Relaxed surfaces of Ti4MoTe4 (I4/m)

Miller indices refer to the conventional cell with roughly a = 10.0 Å, c = 3.7 Å. A slab's termination, or an adsorbate's site, needn't be the most stable one. Unless it was free, the lattice is the bulk crystal's, which may come from another functional.

A (110) slab (2 Mo, 8 Te and 8 Ti atoms), relaxed in PBEsol:
18
Lattice="3.6745 0 0 1.8373 7.0792 0 0 0 26.6378" pbc="T T F"
Te 1.837 5.505 7.325
Ti 1.837 0.372 7.948
Te 3.675 2.394 8.158
Ti 3.675 4.875 9.333
Mo 1.837 7.009 9.806
Ti 1.837 2.1 10.226
Te 1.837 4.595 11.38
Ti 3.675 6.577 11.856
Te 3.675 1.542 12.201
Te 3.675 5.538 14.437
Ti 3.675 0.502 14.782
Te 1.837 2.485 15.258
Ti 1.837 4.98 16.412
Mo 1.837 0.07 16.832
Ti 3.675 2.204 17.305
Te 3.675 4.685 18.48
Ti 1.837 6.707 18.69
Te 1.837 1.575 19.313

A (120) slab (5 Mo, 20 Te and 20 Ti atoms), relaxed in PBEsol:
45
Lattice="3.6745 0 0 0 22.3865 0 0 0 29.2599" pbc="T T F"
Te 0 21.612 7.301
Ti 1.837 0.912 8.504
Ti 1.837 20.673 9.152
Te 0 2.772 9.364
Te 1.837 6.026 9.56
Mo 0 22.325 10.188
Ti 0 7.671 10.778
Te 0 19.475 10.83
Ti 1.837 1.822 11.236
Ti 0 4.791 11.256
Te 1.837 9.522 11.629
Te 0 12.749 11.817
Ti 1.837 21.235 11.976
Mo 1.837 6.663 12.392
Te 0 0.69 12.965
Ti 1.837 14.409 13.025
Te 1.837 3.861 13.099
Ti 0 8.609 13.499
Ti 1.837 11.505 13.529
Te 0 16.274 13.849
Te 1.837 19.439 14.086
Ti 0 5.596 14.179
Mo 0 13.432 14.63
Ti 0 21.267 15.081
Te 1.837 7.425 15.174
Te 0 10.59 15.411
Ti 1.837 15.359 15.731
Ti 0 18.254 15.761
Te 1.837 0.616 16.16
Ti 1.837 12.454 16.235
Te 0 3.788 16.295
Mo 1.837 20.201 16.868
Ti 1.837 5.629 17.283
Te 0 14.115 17.443
Te 1.837 17.342 17.631
Ti 1.837 2.655 18.024
Ti 0 22.072 18.004
Te 0 7.389 18.43
Ti 0 19.193 18.482
Mo 0 4.538 19.072
Te 1.837 20.837 19.7
Te 0 1.705 19.895
Ti 1.837 6.191 20.108
Ti 1.837 3.565 20.756
Te 0 5.251 21.958

A (210) slab (5 Mo, 20 Te and 20 Ti atoms), relaxed in PBEsol:
45
Lattice="3.6745 0 0 0 22.3865 0 0 0 28.1792" pbc="T T F"
Te 0 15.365 7.389
Te 0 11.259 7.734
Ti 1.837 13.317 7.726
Te 1.837 8.56 9.52
Ti 1.837 15.392 9.462
Mo 0 13.433 9.658
Ti 1.837 11.291 9.84
Ti 0 6.569 9.943
Te 1.837 4.517 9.95
Te 0 15.766 11.463
Ti 0 8.883 11.589
Te 0 1.787 11.733
Ti 1.837 13.684 11.763
Mo 1.837 6.703 11.85
Te 0 11.632 11.895
Ti 0 4.513 12.049
Ti 1.837 22.19 12.219
Te 0 20.131 12.256
Te 1.837 8.963 13.639
Ti 1.837 2.168 13.802
Ti 0 6.914 13.945
Mo 0 0 14.09
Te 1.837 4.883 14.074
Te 1.837 17.503 14.105
Ti 0 15.472 14.235
Ti 1.837 20.219 14.377
Te 1.837 13.424 14.54
Te 0 2.256 15.923
Ti 1.837 0.197 15.96
Ti 0 17.874 16.13
Te 0 10.755 16.284
Mo 1.837 15.683 16.329
Ti 1.837 8.703 16.417
Te 0 20.599 16.446
Ti 0 13.504 16.59
Te 0 6.62 16.716
Ti 0 15.817 18.236
Te 1.837 17.87 18.229
Ti 1.837 11.095 18.339
Mo 0 8.953 18.521
Ti 1.837 6.995 18.717
Te 1.837 13.827 18.659
Te 0 11.128 20.445
Ti 1.837 9.069 20.453
Te 0 7.022 20.79

A (130) slab (4 Mo, 16 Te and 16 Ti atoms), relaxed in PBEsol:
36
Lattice="3.6745 0 0 1.8373 15.8297 0 0 0 29.952" pbc="T T F"
Te 1.837 15.468 7.3
Ti 1.837 1.136 8.73
Ti 3.675 14.276 8.998
Te 3.675 2.856 9.844
Mo 1.837 15.764 10.259
Te 1.837 6.054 10.497
Te 1.837 12.851 10.489
Ti 1.837 1.653 11.563
Ti 3.675 7.515 11.933
Ti 3.675 14.428 11.876
Ti 3.675 4.59 11.999
Te 1.837 9.232 13.027
Te 3.675 0.283 13.112
Mo 1.837 6.287 13.391
Te 1.837 3.413 13.695
Te 3.675 12.34 13.705
Ti 3.675 8.066 14.756
Ti 1.837 14.014 14.943
Ti 3.675 4.981 15.009
Ti 1.837 10.929 15.196
Te 1.837 6.655 16.247
Te 3.675 15.582 16.258
Mo 3.675 12.709 16.561
Te 3.675 2.883 16.84
Te 3.675 9.764 16.925
Ti 1.837 11.48 18.019
Ti 1.837 14.406 17.954
Ti 1.837 4.568 18.076
Ti 1.837 1.513 18.389
Te 3.675 6.145 19.463
Te 3.675 12.941 19.455
Mo 3.675 3.231 19.693
Te 3.675 0.31 20.108
Ti 1.837 4.72 20.954
Ti 1.837 2.03 21.222
Te 3.675 3.528 22.652
